Relaxed point defects in GaInTeO6 (P321)

Each is one defect in a periodic cell, named by the atoms that it adds and removes. Nearby atoms may have rearranged, and its site needn't be the most stable one. Unless it was free, the lattice is the bulk crystal's, which may come from another functional.

O in place of one Te atom (Ga9In9O55Te8, charge -3, atomic moments summing to 0.9 μB), loosely relaxed in r2SCAN:
81
Lattice="8.6927 0 -4.6289 -4.3463 7.5281 -4.6289 4.3463 7.5281 4.6289" pbc="T T T"
Te 1.676 7.534 -7.01
Te 5.702 9.856 -6.97
Te 5.693 5.221 -6.889
O 1.444 9.174 -6.069
O 0.23 6.703 -6.039
O 7.194 9.21 -5.962
O 4.377 4.231 -5.88
O 7.202 4.476 -5.876
O 4.384 9.16 -5.856
O 5.662 11.504 -5.899
O 2.943 6.762 -5.828
O 5.751 6.725 -5.71
In 7.175 2.736 -4.65
In 2.695 4.894 -4.597
Ga -4.288 7.521 -4.626
In -1.055 7.541 -4.56
Ga 4.314 7.595 -4.593
In 7.547 7.589 -4.649
In 2.685 10.129 -4.582
In 7.157 12.323 -4.633
O 7.304 0.804 -3.563
O 1.175 5.759 -3.634
O 0.301 8.58 -3.576
O 4.367 5.911 -3.489
O 5.849 8.349 -3.51
O -2.927 8.367 -3.542
O 3.181 8.501 -3.537
O 8.725 13.444 -3.482
O 2.772 3.069 -3.43
O 8.771 3.374 -3.37
O 5.644 3.562 -3.414
O 7.17 10.631 -3.367
O 4.446 10.924 -3.402
O 1.293 11.142 -3.352
O 5.82 13.432 -3.38
O 7.222 5.843 -3.306
O -1.524 5.862 -3.283
O 8.911 8.354 -3.244
Ga 4.323 2.493 -2.408
Ga 0.072 5.033 -2.425
Ga 0.097 9.901 -2.389
Te 5.65 9.852 -2.36
Te 1.344 2.304 -2.341
Te 5.686 5.185 -2.337
Te 10.352 7.515 -2.272
Ga 8.681 10.061 -2.299
Ga 4.364 12.55 -2.327
Te 1.339 12.749 -2.31
Ga 8.678 5.003 -2.245
O 1.64 7.225 -1.61
O 2.855 1.686 -1.354
O 1.308 3.942 -1.31
O 4.375 4.179 -1.336
O 7.105 4.38 -1.264
O 7.173 9.247 -1.296
O 10.155 9.163 -1.286
O 5.637 11.477 -1.306
O 0.044 11.779 -1.305
O 2.815 11.977 -1.278
O 8.96 6.64 -1.203
O 0.026 1.6 -1.138
O 0.458 6.535 -1.103
O 2.816 6.603 -1.071
O 5.678 6.69 -1.135
O 11.655 6.735 -1.125
O 4.354 9.14 -1.111
O 1.432 14.247 -1.129
O 1.136 9.342 -0.937
In 2.755 4.74 0.032
Ga 4.301 7.537 0.004
In 7.439 7.534 -0.017
In 2.736 10.25 -0.036
O 4.338 5.917 1.113
O 2.896 8.295 1.125
O 5.716 8.31 1.121
O 8.967 8.4 1.163
O 2.793 3.129 1.293
O 7.189 5.83 1.267
O 4.327 10.751 1.314
O 1.311 11.106 1.338
O 1.436 5.898 1.354

O in place of one In atom (Ga9In8O55Te9, charge +1, atomic moments summing to 1.7 μB), loosely relaxed in r2SCAN:
81
Lattice="8.6927 0 -4.6289 -4.3463 7.5281 -4.6289 4.3463 7.5281 4.6289" pbc="T T T"
Te 5.713 5.176 -6.992
Te 1.758 7.635 -6.953
Te 5.661 9.911 -6.861
O 4.399 4.211 -5.97
O 7.114 4.42 -5.853
O 1.486 9.213 -5.93
O 7.207 9.238 -5.923
O 2.95 6.765 -5.761
O 5.739 6.759 -5.835
O 5.631 11.545 -5.839
O 4.342 9.171 -5.714
O 0.266 6.782 -5.574
In 2.818 4.785 -4.674
O -0.501 7.51 -4.659
In 7.137 2.721 -4.632
Ga 4.373 7.537 -4.624
In 7.493 7.507 -4.648
In 2.764 10.293 -4.6
In 7.109 12.394 -4.57
O 0.229 8.226 -3.771
O 7.338 0.804 -3.538
O 4.375 5.921 -3.529
O 2.922 8.305 -3.512
O 5.747 8.354 -3.503
O 8.704 13.459 -3.512
O 2.792 3.114 -3.423
O 5.635 3.557 -3.356
O -1.507 5.706 -3.371
O 1.485 5.847 -3.356
O -2.976 8.344 -3.387
O 8.948 8.38 -3.382
O 7.105 10.659 -3.35
O 1.221 11.073 -3.378
O 8.741 3.346 -3.287
O 7.198 5.83 -3.338
O 4.386 10.84 -3.33
O 5.701 13.485 -3.145
Ga 8.677 10.024 -2.355
Te 1.372 2.341 -2.306
Ga 4.304 2.539 -2.32
Ga -0.055 4.986 -2.347
Ga 8.674 5.053 -2.28
Te 5.686 5.209 -2.317
Te 1.744 7.414 -2.326
Te 10.344 7.528 -2.306
Te 5.679 9.843 -2.301
Ga -0.068 10.113 -2.296
Ga 4.273 12.478 -2.277
Te 1.304 12.74 -2.309
O 1.341 9.081 -1.49
O 0.235 6.689 -1.381
O 2.849 1.823 -1.286
O 1.253 4.018 -1.283
O 4.383 4.23 -1.308
O 7.134 4.445 -1.257
O 10.119 9.149 -1.298
O 7.197 9.238 -1.296
O 0.009 11.73 -1.278
O 2.747 11.883 -1.29
O 8.947 6.676 -1.24
O 5.592 11.501 -1.246
O 1.382 14.224 -1.214
O 0.061 1.622 -1.079
O 2.958 6.706 -1.105
O 5.743 6.718 -1.132
O 11.608 6.735 -1.107
O 4.326 9.125 -1.14
Ga 0.129 15.022 -0.072
In 2.753 4.777 -0.005
Ga 4.372 7.521 0.034
In 7.48 7.527 0.03
In 2.761 10.218 0.002
O 4.328 5.884 1.102
O 2.92 8.319 1.112
O 5.751 8.348 1.123
O 1.254 11.037 1.233
O 2.745 3.08 1.283
O 7.211 5.793 1.317
O 1.415 5.912 1.296
O 8.955 8.375 1.341
O 4.38 10.806 1.308

O in place of one In atom (Ga9In8O55Te9, charge -1), loosely relaxed in r2SCAN:
81
Lattice="8.6927 0 -4.6289 -4.3463 7.5281 -4.6289 4.3463 7.5281 4.6289" pbc="T T T"
Te 5.691 5.19 -6.971
Te 5.671 9.833 -6.955
Te 1.726 7.623 -6.937
O 4.385 4.196 -5.954
O 1.491 9.241 -5.964
O 7.228 9.225 -5.956
O 7.11 4.392 -5.868
O 5.64 11.494 -5.877
O 2.97 6.763 -5.763
O 5.739 6.682 -5.732
O 4.354 9.173 -5.71
O 0.387 6.767 -5.598
In 2.813 4.813 -4.662
O -0.405 7.537 -4.654
In 7.481 7.508 -4.663
In 7.134 2.706 -4.636
Ga -4.171 7.533 -4.646
Ga 4.383 7.537 -4.632
In 2.787 10.264 -4.599
In 7.098 12.384 -4.606
O 0.39 8.305 -3.678
O 7.302 0.794 -3.536
O 4.36 5.927 -3.489
O 2.97 8.306 -3.496
O 5.758 8.363 -3.497
O 8.677 13.441 -3.505
O 2.776 3.13 -3.426
O 5.621 3.56 -3.367
O -2.985 8.356 -3.417
O 8.932 8.369 -3.366
O 7.105 10.662 -3.351
O 1.263 11.088 -3.378
O 8.72 3.349 -3.31
O -1.547 5.734 -3.346
O 1.482 5.832 -3.329
O 7.207 5.83 -3.316
O 4.388 10.871 -3.313
O 5.713 13.468 -3.172
Ga -0.075 5.002 -2.35
Te 1.701 7.443 -2.351
Ga 8.672 10.027 -2.353
Ga -0.056 10.078 -2.375
Te 1.339 2.342 -2.313
Ga 4.28 2.525 -2.319
Ga 8.688 5.013 -2.265
Te 5.687 5.198 -2.316
Te 10.342 7.519 -2.298
Te 5.674 9.857 -2.303
Te 1.304 12.746 -2.295
Ga 4.285 12.528 -2.221
O 1.371 9.11 -1.451
O 2.804 1.813 -1.313
O 1.229 4.017 -1.284
O 4.381 4.225 -1.304
O 0.237 6.677 -1.346
O 10.099 9.139 -1.291
O 7.191 9.236 -1.298
O 0.015 11.714 -1.295
O 2.754 11.896 -1.27
O 7.128 4.434 -1.246
O 8.951 6.654 -1.223
O 5.606 11.504 -1.235
O 1.376 14.224 -1.21
O -0.004 1.613 -1.142
O 2.933 6.724 -1.114
O 5.74 6.709 -1.127
O 11.62 6.744 -1.109
O 4.326 9.132 -1.145
In 2.735 4.789 -0.022
Ga 4.351 7.516 0.02
In 7.464 7.526 0.034
In 2.731 10.214 -0.007
O 4.329 5.883 1.095
O 2.9 8.312 1.105
O 5.727 8.362 1.093
O 1.246 11.035 1.242
O 2.768 3.129 1.266
O 7.217 5.809 1.333
O 1.412 5.909 1.302
O 8.938 8.382 1.318
O 4.364 10.82 1.283

O in place of one In atom (Ga9In8O55Te9, charge -3), loosely relaxed in r2SCAN:
81
Lattice="8.6927 0 -4.6289 -4.3463 7.5281 -4.6289 4.3463 7.5281 4.6289" pbc="T T T"
Te 5.7 5.153 -6.96
Te 1.644 7.505 -6.962
Te 5.671 9.843 -6.961
O 1.483 9.178 -5.994
O 4.374 4.179 -5.941
O 7.118 4.357 -5.85
O 0.342 6.656 -5.93
O 7.214 9.237 -5.939
O 5.642 11.501 -5.897
O 2.989 6.735 -5.783
O 5.751 6.666 -5.743
O 4.368 9.189 -5.702
In 2.768 4.842 -4.66
Ga -4.217 7.513 -4.651
Ga 4.363 7.534 -4.668
In 7.472 7.511 -4.666
In 7.122 2.662 -4.606
In 2.762 10.233 -4.622
In 7.134 12.353 -4.643
O -0.73 7.885 -3.847
O 7.253 0.748 -3.544
O 4.36 5.922 -3.498
O 3.016 8.341 -3.5
O 5.757 8.336 -3.51
O 0.424 8.543 -3.512
O 8.71 13.407 -3.514
O 2.787 3.146 -3.421
O 5.619 3.556 -3.371
O -1.547 5.62 -3.381
O -3.139 8.36 -3.38
O 8.928 8.356 -3.368
O 7.12 10.621 -3.38
O 1.275 11.102 -3.378
O 5.794 13.405 -3.401
O 8.717 3.357 -3.323
O 7.201 5.824 -3.325
O 1.467 5.878 -3.32
O 4.386 10.864 -3.336
Te 1.364 2.346 -2.307
Ga 4.301 2.48 -2.32
Ga -0.058 5.035 -2.347
Ga 8.683 5.011 -2.28
Te 5.68 5.193 -2.327
Te 1.721 7.51 -2.305
Te 10.344 7.513 -2.316
Te 5.668 9.85 -2.332
Ga 8.663 10.01 -2.345
Ga -0.01 10.071 -2.317
Ga 4.35 12.596 -2.26
Te 1.339 12.755 -2.315
O 2.825 1.784 -1.312
O 1.247 4.021 -1.279
O 4.39 4.202 -1.305
O 7.125 4.416 -1.265
O 0.224 6.681 -1.317
O 8.936 6.656 -1.265
O 10.106 9.131 -1.306
O 1.441 9.177 -1.285
O 7.185 9.217 -1.315
O 5.637 11.482 -1.276
O 0.044 11.723 -1.299
O 2.79 11.916 -1.314
O 11.633 6.735 -1.159
O 1.349 14.227 -1.22
O 0.01 1.617 -1.144
O 2.951 6.712 -1.102
O 5.737 6.703 -1.138
O 4.347 9.135 -1.139
In 2.759 4.777 -0.015
Ga 4.352 7.523 0.024
In 7.469 7.529 0.023
In 2.769 10.271 0.007
O 4.337 5.883 1.086
O 2.915 8.32 1.116
O 5.731 8.366 1.094
O 8.946 8.412 1.225
O 2.779 3.128 1.284
O 7.202 5.797 1.259
O 1.415 5.901 1.282
O 4.396 10.835 1.287
O 1.235 11.007 1.257

O in place of one In atom (Ga9In8O55Te9, charge +2, atomic moments summing to 2.6 μB), loosely relaxed in r2SCAN:
81
Lattice="8.6927 0 -4.6289 -4.3463 7.5281 -4.6289 4.3463 7.5281 4.6289" pbc="T T T"
Te 5.715 5.177 -7.004
Te 1.75 7.637 -6.948
Te 5.661 9.923 -6.847
O 4.398 4.223 -5.98
O 7.118 4.443 -5.864
O 5.736 6.791 -5.89
O 1.481 9.215 -5.932
O 7.204 9.25 -5.903
O 2.952 6.766 -5.769
O 5.623 11.552 -5.831
O 4.347 9.167 -5.716
O 0.266 6.782 -5.565
In 2.821 4.783 -4.672
In 7.126 2.744 -4.632
O -0.495 7.515 -4.649
Ga 4.373 7.536 -4.624
In 7.494 7.509 -4.646
In 2.788 10.281 -4.629
In 7.103 12.39 -4.573
O 0.247 8.235 -3.758
O 8.724 13.455 -3.568
O 7.326 0.819 -3.532
O 4.383 5.923 -3.541
O 2.934 8.305 -3.506
O 5.746 8.356 -3.499
O 2.775 3.092 -3.427
O 5.624 3.561 -3.36
O -1.513 5.69 -3.411
O 1.49 5.843 -3.355
O -2.955 8.314 -3.367
O 8.951 8.382 -3.379
O 1.219 11.028 -3.41
O 8.743 3.341 -3.284
O 7.196 5.832 -3.341
O 7.104 10.663 -3.344
O 4.369 10.838 -3.309
O 5.699 13.489 -3.148
Ga -0.051 5 -2.36
Ga 8.679 10.025 -2.353
Te 1.306 12.67 -2.384
Te 1.37 2.366 -2.269
Ga 4.302 2.538 -2.316
Ga 8.672 5.059 -2.287
Te 5.683 5.212 -2.318
Te 1.751 7.414 -2.327
Te 10.348 7.53 -2.308
Te 5.68 9.846 -2.298
Ga -0.074 10.076 -2.301
Ga 4.285 12.485 -2.27
O 1.353 9.084 -1.482
O 0.228 6.699 -1.395
O 2.847 1.843 -1.261
O 1.239 4.033 -1.269
O 4.374 4.239 -1.312
O 7.131 4.451 -1.261
O 7.196 9.241 -1.286
O 10.126 9.152 -1.299
O 0.019 11.733 -1.312
O 2.724 11.915 -1.286
O 1.39 14.249 -1.257
O 8.96 6.674 -1.239
O 5.587 11.503 -1.237
O 2.958 6.702 -1.102
O 5.746 6.722 -1.122
O 11.626 6.733 -1.115
O 4.349 9.132 -1.098
O 0.067 1.625 -1.05
In 2.743 4.771 -0.003
Ga 4.365 7.514 0.024
In 7.493 7.524 0.017
In 2.756 10.21 0.013
O 4.334 5.879 1.103
O 2.932 8.312 1.118
O 5.747 8.28 1.227
O 1.25 11.04 1.224
O 2.742 3.066 1.284
O 7.209 5.777 1.303
O 1.422 5.911 1.298
O 4.377 10.794 1.324
O 8.939 8.37 1.352
Ga 4.412 7.523 4.585

O in place of one In atom (Ga9In8O55Te9, charge -2, atomic moments summing to 0.9 μB), loosely relaxed in r2SCAN:
81
Lattice="8.6927 0 -4.6289 -4.3463 7.5281 -4.6289 4.3463 7.5281 4.6289" pbc="T T T"
Te 1.652 7.513 -6.964
Te 5.699 5.155 -6.95
Te 5.66 9.846 -6.943
O 1.464 9.166 -5.967
O 4.375 4.176 -5.947
O 0.341 6.653 -5.944
O 7.213 9.235 -5.93
O 5.637 11.499 -5.887
O 7.116 4.358 -5.842
O 2.98 6.729 -5.781
O 5.745 6.666 -5.732
O 4.35 9.177 -5.702
In 2.768 4.837 -4.668
Ga 4.351 7.524 -4.662
In 7.119 2.658 -4.609
Ga -4.188 7.523 -4.63
In 7.461 7.513 -4.645
In 2.752 10.249 -4.626
In 7.131 12.371 -4.634
O -0.606 7.773 -4.082
O 7.285 0.759 -3.522
O 4.349 5.921 -3.492
O 2.944 8.312 -3.499
O 5.73 8.341 -3.507
O 0.342 8.492 -3.46
O 8.717 13.417 -3.503
O 2.782 3.154 -3.428
O 5.623 3.559 -3.367
O -3.034 8.358 -3.385
O 8.938 8.359 -3.381
O 7.114 10.625 -3.383
O 1.261 11.092 -3.362
O 5.792 13.418 -3.396
O 8.718 3.349 -3.318
O -1.54 5.665 -3.342
O 7.198 5.825 -3.323
O 1.455 5.902 -3.322
O 4.374 10.855 -3.333
Ga 8.665 10.009 -2.359
Te 1.366 2.352 -2.311
Ga 4.303 2.49 -2.332
Ga -0.064 5.02 -2.326
Ga 8.684 5.013 -2.279
Te 5.677 5.195 -2.323
Te 1.72 7.482 -2.287
Te 10.35 7.513 -2.318
Te 5.666 9.854 -2.332
Ga -0.036 10.11 -2.289
Ga 4.343 12.588 -2.271
Te 1.339 12.761 -2.309
O 2.831 1.802 -1.324
O 1.254 4.029 -1.281
O 4.391 4.205 -1.303
O 7.123 4.422 -1.265
O 0.228 6.699 -1.324
O 8.938 6.66 -1.27
O 1.419 9.143 -1.346
O 10.108 9.132 -1.316
O 7.182 9.216 -1.325
O 5.628 11.484 -1.277
O 0.046 11.738 -1.278
O 2.785 11.915 -1.306
O 11.636 6.747 -1.155
O 1.357 14.234 -1.217
O 0.025 1.622 -1.133
O 2.95 6.714 -1.1
O 5.736 6.706 -1.138
O 4.336 9.133 -1.146
In 2.767 4.771 -0.008
Ga 4.363 7.526 0.029
In 7.476 7.531 0.02
In 2.772 10.262 -0.001
O 4.34 5.885 1.091
O 2.915 8.324 1.105
O 5.738 8.372 1.093
O 8.961 8.417 1.221
O 2.776 3.126 1.296
O 7.197 5.792 1.259
O 1.42 5.9 1.282
O 4.392 10.84 1.291
O 1.248 11.014 1.251

Ga in place of one O atom (Ga10In9O53Te9, charge +1), loosely relaxed in r2SCAN:
81
Lattice="8.6927 0 -4.6289 -4.3463 7.5281 -4.6289 4.3463 7.5281 4.6289" pbc="T T T"
Te 5.744 9.725 -7.268
Te 1.713 7.52 -7.009
Te 5.688 5.262 -6.947
O 1.318 9.095 -5.999
O 4.384 4.255 -5.943
O 7.112 4.479 -5.891
O 0.324 6.644 -5.926
O 7.27 9.249 -5.932
O 5.696 6.821 -5.795
O 2.955 6.804 -5.742
O 4.165 9.358 -5.378
Ga 4.967 11.073 -5.05
In 7.14 2.748 -4.672
In -1.093 7.491 -4.706
In 7.465 7.609 -4.661
In 2.788 4.878 -4.624
In 2.393 10.044 -4.55
In 7.223 12.375 -4.614
Ga 4.332 7.6 -4.547
O -2.819 8.223 -3.757
O 8.78 3.551 -3.596
O 7.39 0.848 -3.475
O 4.364 5.924 -3.476
O 8.718 13.484 -3.525
O 2.795 3.12 -3.436
O 5.652 3.566 -3.39
O 7.12 5.892 -3.378
O 2.915 8.284 -3.384
O 0.3 8.406 -3.356
O 5.756 8.36 -3.423
O 8.96 8.397 -3.357
O -1.476 5.829 -3.342
O 1.412 5.913 -3.323
O 7.116 10.62 -3.331
O 4.377 10.856 -3.267
O 1.226 11.095 -3.322
O 5.83 13.413 -3.332
Ga 8.62 5.111 -2.561
Ga 4.327 2.492 -2.457
Te 1.365 2.327 -2.364
Ga -0.013 5.003 -2.291
Te 5.688 5.184 -2.309
Te 10.355 7.539 -2.32
Ga 0.01 10.021 -2.251
Ga 8.72 10.062 -2.326
Te 1.361 12.743 -2.324
Te 1.634 7.493 -2.246
Te 5.737 9.825 -2.199
Ga 4.357 12.552 -2.231
O 2.885 1.695 -1.378
O 1.344 3.971 -1.335
O 4.45 4.144 -1.293
O 7.251 4.346 -1.291
O 8.948 6.617 -1.326
O 10.148 9.157 -1.297
O 0.068 11.747 -1.285
O 2.792 11.935 -1.266
O 0.032 1.637 -1.167
O 0.252 6.632 -1.215
O 1.452 9.134 -1.249
O 7.265 9.226 -1.248
O 5.646 11.496 -1.225
O 1.43 14.236 -1.192
O 2.949 6.707 -1.096
O 5.757 6.662 -1.104
O 11.623 6.749 -1.125
O 4.366 9.136 -1.096
In 2.807 4.802 -0.054
Ga 4.35 7.509 0.028
In 7.502 7.469 -0.011
In 2.76 10.246 0.034
O 4.368 5.898 1.132
O 2.949 8.324 1.141
O 5.762 8.337 1.097
O 2.89 3.107 1.193
O 9.008 8.358 1.175
O 7.242 5.768 1.28
O 1.513 5.887 1.316
O 4.385 10.852 1.289
O 1.276 11.123 1.268
Ga 4.374 7.523 4.514

Ga in place of one O atom (Ga10In9O53Te9, charge +3), loosely relaxed in r2SCAN:
81
Lattice="8.6927 0 -4.6289 -4.3463 7.5281 -4.6289 4.3463 7.5281 4.6289" pbc="T T T"
Te 5.719 5.146 -7.004
Te 1.649 7.539 -6.975
Te 5.739 9.838 -6.946
O 4.416 4.206 -5.937
O 7.14 4.356 -5.944
O 0.246 6.682 -5.935
O 5.861 6.681 -5.862
O 1.485 9.117 -5.887
O 7.216 9.205 -5.884
O 5.684 11.47 -5.877
O 2.879 6.649 -5.843
O 4.4 9.136 -5.729
Ga 4.36 7.409 -5.082
In 7.144 2.726 -4.598
In 2.796 4.791 -4.586
Ga -4.332 7.54 -4.62
In -1.229 7.491 -4.645
In 7.497 7.476 -4.576
In 2.808 10.202 -4.592
In 7.146 12.367 -4.635
O 4.336 6.025 -3.682
O 7.308 0.799 -3.486
O -2.933 8.329 -3.489
O 8.73 13.434 -3.513
O 7.32 5.727 -3.369
O -1.455 5.752 -3.386
O 2.929 8.25 -3.411
O 5.702 8.301 -3.352
O 0.209 8.409 -3.365
O 7.177 10.633 -3.361
O 5.754 13.451 -3.379
O 4.658 0.957 -3.347
O 2.818 3.098 -3.331
O 8.789 3.297 -3.319
O 5.659 3.584 -3.315
O 1.417 5.907 -3.307
O 8.924 8.38 -3.311
O 4.411 10.81 -3.268
O 1.33 11.066 -3.336
Ga 4.318 7.411 -2.377
Te 1.382 2.358 -2.254
Ga 4.367 2.529 -2.252
Ga -0.011 4.964 -2.303
Ga 8.768 4.981 -2.295
Te 1.491 7.523 -2.303
Te 5.789 9.953 -2.277
Ga 8.735 10.038 -2.309
Ga -0.005 10.068 -2.303
Ga 4.369 12.571 -2.314
Te 1.39 12.709 -2.305
Te 5.819 5.132 -2.216
Te 10.288 7.528 -2.229
O 2.872 1.698 -1.263
O 1.421 9.134 -1.273
O 7.222 9.22 -1.258
O 0.064 11.756 -1.311
O 2.842 11.949 -1.276
O 1.297 3.994 -1.244
O 4.397 4.136 -1.233
O 7.253 4.376 -1.191
O 0.253 6.608 -1.21
O 8.901 6.641 -1.221
O 10.094 9.144 -1.223
O 5.636 11.511 -1.208
O 1.392 14.229 -1.163
O 0.034 1.615 -1.131
O 11.642 6.75 -1.138
O 3.014 6.789 -1.135
O 4.483 8.928 -1.139
In 2.801 4.775 0.019
In 2.769 10.276 -0.005
In 7.584 7.608 0.119
Ga 4.257 7.626 0.474
O 4.463 5.886 1.021
O 5.808 8.343 1.179
O 2.838 8.432 1.222
O 1.27 11.05 1.219
O 2.825 3.094 1.281
O 7.207 5.824 1.252
O 1.503 5.933 1.33
O 4.439 10.806 1.272

Ga in place of one O atom (Ga10In9O53Te9, charge +5), loosely relaxed in r2SCAN:
81
Lattice="8.6927 0 -4.6289 -4.3463 7.5281 -4.6289 4.3463 7.5281 4.6289" pbc="T T T"
Te 5.631 9.834 -6.988
Te 5.629 5.185 -6.883
Te 1.652 7.509 -6.928
O 7.149 9.285 -5.968
O 0.203 6.706 -5.924
O 1.45 9.181 -5.943
O 5.607 11.428 -5.863
O 4.455 4.129 -5.778
O 4.302 9.153 -5.801
O 7.215 4.359 -5.748
O 2.92 6.7 -5.744
O 5.744 6.691 -5.732
In 7.084 2.459 -4.754
In 2.733 4.758 -4.66
Ga 4.307 7.534 -4.67
Ga 8.669 5.007 -4.593
In -1.262 7.49 -4.604
In 7.384 7.74 -4.631
In 7.117 12.284 -4.595
Ga 8.667 14.954 -4.632
In 2.731 10.187 -4.541
O 7.288 0.756 -3.502
O 4.426 5.826 -3.539
O -3.013 8.319 -3.497
O 2.92 8.269 -3.477
O 5.663 8.308 -3.463
O 4.658 0.993 -3.376
O 8.583 3.415 -3.389
O 8.901 8.355 -3.352
O 1.195 11.083 -3.416
O 8.658 13.382 -3.445
O 2.763 3.114 -3.269
O -1.569 5.761 -3.322
O 7.243 5.82 -3.347
O 1.442 5.904 -3.347
O 0.211 8.308 -3.302
O 7.101 10.584 -3.346
O 4.363 10.847 -3.336
O 5.747 13.45 -3.345
Ga -0.022 5.004 -2.597
Te 1.293 2.305 -2.289
Te 1.657 7.5 -2.286
Te 10.278 7.475 -2.326
Te 5.624 9.846 -2.277
Ga -0.036 10.019 -2.35
Ga 8.626 10.012 -2.308
Ga 4.307 12.556 -2.308
Te 1.32 12.712 -2.311
Ga 4.223 2.385 -2.167
Te 5.684 5.432 -2.23
Ga 8.651 4.99 -1.918
O 4.471 4.162 -1.491
O 6.992 4.355 -1.334
O 1.363 9.09 -1.267
O 10.014 9.067 -1.281
O 7.142 9.248 -1.253
O 5.58 11.505 -1.26
O 0.027 11.702 -1.298
O 2.76 11.929 -1.284
O 2.767 1.72 -1.195
O 1.225 4.06 -1.192
O 0.143 6.53 -1.194
O 8.886 6.674 -1.207
O 11.563 6.672 -1.168
O 0.004 1.562 -1.126
O 2.924 6.678 -1.106
O 5.74 6.821 -1.056
O 4.284 9.144 -1.098
O 1.363 14.207 -1.115
In 2.97 4.749 -0.001
In 2.683 10.238 -0.024
Ga 4.276 7.59 0.079
In 7.481 7.627 0.115
O 4.342 5.921 1.114
O 2.725 3.087 1.231
O 2.853 8.312 1.16
O 5.706 8.345 1.182
O 1.307 5.764 1.271
O 7.164 5.807 1.265
O 4.363 10.806 1.298
O 1.307 11.052 1.386

Ga in place of one O atom (Ga10In9O53Te9, charge -1), loosely relaxed in r2SCAN:
81
Lattice="8.6927 0 -4.6289 -4.3463 7.5281 -4.6289 4.3463 7.5281 4.6289" pbc="T T T"
Te 5.648 5.139 -6.999
Te 1.699 7.612 -6.964
Te 5.758 9.844 -7.002
O 7.098 4.333 -5.967
O 0.236 6.776 -5.989
O 5.749 11.507 -5.996
O 4.365 4.207 -5.93
O 5.77 6.643 -5.868
O 1.514 9.18 -5.907
O 7.196 9.198 -5.921
O 2.92 6.728 -5.839
O 4.433 9.185 -5.847
Ga 4.385 7.517 -4.931
In 7.126 2.748 -4.602
In 2.712 4.839 -4.585
In 7.47 7.443 -4.589
Ga -4.33 7.539 -4.619
In -1.209 7.482 -4.634
In 2.877 10.311 -4.6
In 7.1 12.376 -4.639
O 3.19 8.466 -3.658
O 4.16 5.971 -3.553
O 4.491 11.24 -3.579
O 7.341 0.864 -3.503
O 7.345 5.634 -3.463
O 1.137 5.826 -3.521
O 5.728 7.962 -3.525
O -2.907 8.323 -3.527
O 8.677 13.435 -3.522
O 4.682 0.994 -3.364
O 8.845 3.308 -3.418
O 5.622 3.611 -3.359
O -1.555 5.736 -3.404
O 0.194 8.442 -3.387
O 7.238 10.666 -3.42
O 5.795 13.586 -3.406
O 2.797 3.1 -3.339
O 8.899 8.348 -3.29
O 1.365 11.077 -3.291
Ga -0.079 4.926 -2.367
Ga 8.763 4.969 -2.359
Te 5.713 10.062 -2.401
Ga 4.365 12.689 -2.383
Te 1.374 2.356 -2.262
Ga 4.364 2.542 -2.27
Te 5.79 5.192 -2.259
Te 1.448 7.46 -2.333
Ga 4.204 7.558 -2.324
Ga 8.692 10.014 -2.286
Ga 0.014 10.076 -2.263
Te 10.262 7.512 -2.213
Te 1.407 12.701 -2.24
O 2.87 1.707 -1.265
O 1.308 4.014 -1.282
O 7.266 4.353 -1.302
O 0.118 6.552 -1.276
O 5.653 11.671 -1.314
O 2.89 11.958 -1.269
O 4.487 4.059 -1.189
O 8.879 6.612 -1.218
O 10.081 9.13 -1.2
O 1.264 9.178 -1.178
O 7.26 9.273 -1.231
O 0.089 11.747 -1.235
O 0.038 1.623 -1.115
O 11.616 6.753 -1.097
O 1.414 14.227 -1.094
O 3.441 6.547 -0.902
O 4.251 8.875 -0.91
In 2.868 4.759 0.005
In 2.724 10.184 -0.038
In 7.564 7.693 0.089
Ga 4.234 7.554 0.497
O 2.874 3.08 1.245
O 5.795 8.319 1.236
O 1.267 11.024 1.25
O 1.497 5.941 1.308
O 4.419 5.858 1.266
O 7.15 5.916 1.261
O 2.827 8.389 1.314
O 4.394 10.752 1.279

Ga in place of one O atom (Ga10In9O53Te9, charge -3), loosely relaxed in r2SCAN:
81
Lattice="8.6927 0 -4.6289 -4.3463 7.5281 -4.6289 4.3463 7.5281 4.6289" pbc="T T T"
Te 5.679 5.156 -7.002
Te 1.633 7.576 -6.914
Te 5.724 9.87 -6.935
O 7.114 4.304 -6.057
O 4.383 4.166 -5.992
O 7.364 9.15 -6.023
O 5.701 6.646 -5.875
O 1.416 9.193 -5.911
O 0.232 6.732 -5.821
O 2.883 6.727 -5.779
O 4.346 9.064 -5.599
Ga 4.9 12.383 -4.932
In 7.042 2.711 -4.657
In 2.716 4.744 -4.7
Ga 4.362 7.449 -4.663
In 7.516 7.559 -4.719
In 2.79 10.201 -4.657
In 7.331 12.154 -4.658
Ga 8.676 0.025 -4.602
In -1.235 7.591 -4.589
O 7.334 5.692 -3.874
O 8.785 3.262 -3.65
O 4.146 5.844 -3.62
O 7.278 0.823 -3.46
O 5.843 7.875 -3.495
O -2.956 8.336 -3.49
O 4.238 11.307 -3.546
O 8.685 13.408 -3.539
O 2.767 3.097 -3.356
O 5.605 3.528 -3.41
O -1.494 5.816 -3.374
O 1.431 5.899 -3.364
O 3.01 8.329 -3.43
O 0.358 8.372 -3.423
O 7.239 10.443 -3.447
O 1.362 11.131 -3.412
O 8.964 8.276 -3.307
O 5.726 13.512 -3.29
Ga 8.595 4.931 -2.911
Te 5.614 5.38 -2.448
Ga 0.083 10.009 -2.419
Te 1.335 2.366 -2.257
Ga 4.345 2.583 -2.344
Ga -0.004 5.032 -2.327
Te 1.713 7.494 -2.319
Te 5.631 9.69 -2.348
Ga 8.678 9.975 -2.344
Te 1.38 12.752 -2.312
Te 10.343 7.48 -2.236
Ga 4.34 12.591 -2.117
O 2.862 1.757 -1.258
O 1.316 4.03 -1.275
O 4.423 4.196 -1.307
O 7.741 4.323 -1.329
O 0.307 6.644 -1.298
O 1.455 9.115 -1.308
O 10.076 9.12 -1.265
O 7.211 9.279 -1.255
O 5.625 11.505 -1.296
O 0.171 11.654 -1.326
O 8.9 6.637 -1.203
O 2.783 11.949 -1.226
O -0.008 1.623 -1.125
O 2.955 6.691 -1.102
O 11.63 6.777 -1.063
O 1.378 14.217 -1.074
O 5.73 6.824 -0.854
O 4.268 9.139 -0.882
In 2.878 4.77 -0.02
In 2.765 10.214 0.034
Ga 4.329 7.552 0.129
In 7.406 7.657 0.07
O 2.935 3.08 1.186
O 4.317 5.907 1.246
O 2.886 8.282 1.212
O 1.247 11.046 1.191
O 5.718 8.368 1.288
O 8.93 8.436 1.298
O 4.415 10.878 1.307
O 1.541 5.8 1.405
O 7.213 5.96 1.402
